Relaxed structures: NaAgC2

Films of NaAgC2 with (110) faces were cut to different thicknesses. Each has the bulk's composition, and bare surfaces. The in-plane lattice was held at the bulk's, and all atoms relaxed.

NaAgC2 (P4/mmm), relaxed in PBEsol (GPAW):
{"group": "P4/mmm", "cell": {"a": 3.699, "c": 5.267}, "sites": [["Ag", "1d", 0.5, 0.5, 0.5], ["C", "2h", 0.5, 0.5, 0.1184], ["Na", "1a", 0, 0, 0]]}

The (110) surface of NaAgC2 (P4/mmm), 7.9 Å film, relaxed in HSE06 (VASP):
12
Lattice="5.3277 0 0 0 5.3554 0 0 0 18.2562" pbc="T T F"
C 0.62 0 6.382
Ag 2.664 0 6.379
C 4.708 0 6.382
Na 0 2.678 6.54
Na 0 0 9.128
C 0.619 2.678 9.128
Ag 2.664 2.678 9.128
C 4.709 2.678 9.128
Na 0 2.678 11.716
C 0.62 0 11.875
Ag 2.664 0 11.877
C 4.708 0 11.875

The (110) surface of NaAgC2 (P4/mmm), 7.9 Å film, relaxed in PBEsol (GPAW):
12
Lattice="5.2673 0 0 0 5.2305 0 0 0 18.2562" pbc="T T F"
C 0.624 0 6.452
Ag 2.634 0 6.491
C 4.643 0 6.452
Na 0 2.615 6.559
Na 0 0 9.128
C 0.623 2.615 9.128
Ag 2.634 2.615 9.128
C 4.644 2.615 9.128
Na 0 2.615 11.697
C 0.624 0 11.804
Ag 2.634 0 11.765
C 4.643 0 11.804

The (110) surface of NaAgC2 (P4/mmm), 7.9 Å film, relaxed in r2SCAN (VASP):
12
Lattice="5.3064 0 0 0 5.2491 0 0 0 18.2562" pbc="T T F"
C 0.622 0 6.453
Ag 2.653 0 6.492
C 4.685 0 6.453
Na 0 2.625 6.569
Na 0 0 9.128
C 0.621 2.625 9.128
Ag 2.653 2.625 9.128
C 4.686 2.625 9.128
Na 0 2.625 11.687
C 0.622 0 11.803
Ag 2.653 0 11.764
C 4.685 0 11.803

The (110) surface of NaAgC2 (P4/mmm), 10.5 Å film, relaxed in HSE06 (VASP):
16
Lattice="5.3277 0 0 0 5.3554 0 0 0 20.8843" pbc="T T F"
C 0.62 0 6.35
Ag 2.664 0 6.346
C 4.708 0 6.35
Na 0 2.678 6.55
Na 0 0 9.053
C 0.619 2.678 9.141
Ag 2.664 2.678 9.145
C 4.709 2.678 9.141
C 0.619 0 11.743
Ag 2.664 0 11.74
C 4.709 0 11.743
Na 0 2.678 11.831
Na 0 0 14.335
C 0.62 2.678 14.534
Ag 2.664 2.678 14.538
C 4.708 2.678 14.534

The (110) surface of NaAgC2 (P4/mmm), 10.5 Å film, relaxed in PBEsol (GPAW):
16
Lattice="5.2673 0 0 0 5.2305 0 0 0 20.8843" pbc="T T F"
C 0.624 0 6.433
C 4.643 0 6.433
Ag 2.634 0 6.469
Na 0 2.615 6.579
Na 0 0 9.083
C 0.623 2.615 9.157
Ag 2.634 2.615 9.162
C 4.644 2.615 9.157
C 0.623 0 11.727
Ag 2.634 0 11.722
C 4.644 0 11.727
Na 0 2.615 11.802
Na 0 0 14.305
Ag 2.634 2.615 14.415
C 0.624 2.615 14.452
C 4.643 2.615 14.452

The (110) surface of NaAgC2 (P4/mmm), 10.5 Å film, relaxed in r2SCAN (VASP):
16
Lattice="5.3064 0 0 0 5.2491 0 0 0 20.8843" pbc="T T F"
C 0.622 0 6.44
C 4.685 0 6.44
Ag 2.653 0 6.477
Na 0 2.625 6.581
Na 0 0 9.088
C 0.621 2.625 9.155
Ag 2.653 2.625 9.158
C 4.686 2.625 9.155
C 0.621 0 11.729
Ag 2.653 0 11.727
C 4.686 0 11.729
Na 0 2.625 11.796
Na 0 0 14.303
C 0.622 2.625 14.444
Ag 2.653 2.625 14.407
C 4.685 2.625 14.444

The (110) surface of NaAgC2 (P4/mmm), 13.1 Å film, relaxed in HSE06 (VASP):
20
Lattice="5.3277 0 0 0 5.3554 0 0 0 23.5124" pbc="T T F"
C 0.62 0 6.311
Ag 2.664 0 6.305
C 4.708 0 6.311
Na 0 2.678 6.498
Na 0 0 9.037
C 0.619 2.678 9.091
Ag 2.664 2.678 9.09
C 4.709 2.678 9.091
C 0.619 0 11.756
Ag 2.664 0 11.756
C 4.709 0 11.756
Na 0 2.678 11.756
C 0.619 2.678 14.421
Ag 2.664 2.678 14.422
C 4.709 2.678 14.421
Na 0 0 14.475
Na 0 2.678 17.014
C 0.62 0 17.201
Ag 2.664 0 17.207
C 4.708 0 17.201

The (110) surface of NaAgC2 (P4/mmm), 13.1 Å film, relaxed in PBEsol (GPAW):
20
Lattice="5.2673 0 0 0 5.2305 0 0 0 23.5124" pbc="T T F"
C 0.624 0 6.438
C 4.643 0 6.438
Ag 2.634 0 6.476
Na 0 2.615 6.568
Na 0 0 9.096
C 0.623 2.615 9.142
Ag 2.634 2.615 9.145
C 4.644 2.615 9.142
C 0.623 0 11.756
Ag 2.634 0 11.756
C 4.644 0 11.756
Na 0 2.615 11.756
Na 0 0 14.416
C 0.623 2.615 14.371
Ag 2.634 2.615 14.368
C 4.644 2.615 14.371
Na 0 2.615 16.944
Ag 2.634 0 17.037
C 0.624 0 17.075
C 4.643 0 17.075

The (110) surface of NaAgC2 (P4/mmm), 13.1 Å film, relaxed in r2SCAN (VASP):
20
Lattice="5.3064 0 0 0 5.2491 0 0 0 23.5124" pbc="T T F"
C 0.622 0 6.449
C 4.685 0 6.449
Ag 2.653 0 6.491
Na 0 2.625 6.57
Na 0 0 9.109
C 0.621 2.625 9.144
Ag 2.653 2.625 9.146
C 4.686 2.625 9.144
C 0.621 0 11.756
Ag 2.653 0 11.756
C 4.686 0 11.756
Na 0 2.625 11.756
Na 0 0 14.403
C 0.621 2.625 14.368
Ag 2.653 2.625 14.366
C 4.686 2.625 14.368
Na 0 2.625 16.943
Ag 2.653 0 17.021
C 0.622 0 17.063
C 4.685 0 17.063

The (110) surface of NaAgC2 (P4/mmm), 15.8 Å film, relaxed in HSE06 (VASP):
24
Lattice="5.3277 0 0 0 5.3554 0 0 0 26.1405" pbc="T T F"
C 0.62 0 6.294
Ag 2.664 0 6.29
C 4.708 0 6.294
Na 0 2.678 6.485
Na 0 0 9.009
C 0.619 2.678 9.076
Ag 2.664 2.678 9.077
C 4.709 2.678 9.076
C 0.619 0 11.719
Ag 2.664 0 11.718
C 4.709 0 11.719
Na 0 2.678 11.746
Na 0 0 14.394
C 0.619 2.678 14.421
Ag 2.664 2.678 14.423
C 4.709 2.678 14.421
C 0.619 0 17.064
Ag 2.664 0 17.063
C 4.709 0 17.064
Na 0 2.678 17.131
Na 0 0 19.655
C 0.62 2.678 19.846
C 4.708 2.678 19.846
Ag 2.664 2.678 19.851

The (110) surface of NaAgC2 (P4/mmm), 15.8 Å film, relaxed in PBEsol (GPAW):
24
Lattice="5.2673 0 0 0 5.2305 0 0 0 26.1405" pbc="T T F"
C 0.624 0 6.43
C 4.643 0 6.43
Ag 2.634 0 6.468
Na 0 2.615 6.568
Na 0 0 9.088
C 0.623 2.615 9.144
Ag 2.634 2.615 9.148
C 4.644 2.615 9.144
C 0.623 0 11.742
Ag 2.634 0 11.74
C 4.644 0 11.742
Na 0 2.615 11.769
Na 0 0 14.371
C 0.623 2.615 14.399
Ag 2.634 2.615 14.401
C 4.644 2.615 14.399
C 0.623 0 16.997
Ag 2.634 0 16.993
C 4.644 0 16.997
Na 0 2.615 17.053
Na 0 0 19.573
C 0.624 2.615 19.71
Ag 2.634 2.615 19.673
C 4.643 2.615 19.71

The (110) surface of NaAgC2 (P4/mmm), 15.8 Å film, relaxed in r2SCAN (VASP):
24
Lattice="5.3064 0 0 0 5.2491 0 0 0 26.1405" pbc="T T F"
C 0.622 0 6.453
Ag 2.653 0 6.493
C 4.685 0 6.453
Na 0 2.625 6.582
Na 0 0 9.11
C 0.621 2.625 9.156
Ag 2.653 2.625 9.158
C 4.686 2.625 9.156
C 0.621 0 11.745
Ag 2.653 0 11.742
C 4.686 0 11.745
Na 0 2.625 11.782
Na 0 0 14.358
C 0.621 2.625 14.395
Ag 2.653 2.625 14.398
C 4.686 2.625 14.395
C 0.621 0 16.984
Ag 2.653 0 16.982
C 4.686 0 16.984
Na 0 2.625 17.03
Na 0 0 19.559
Ag 2.653 2.625 19.648
C 0.622 2.625 19.687
C 4.685 2.625 19.687
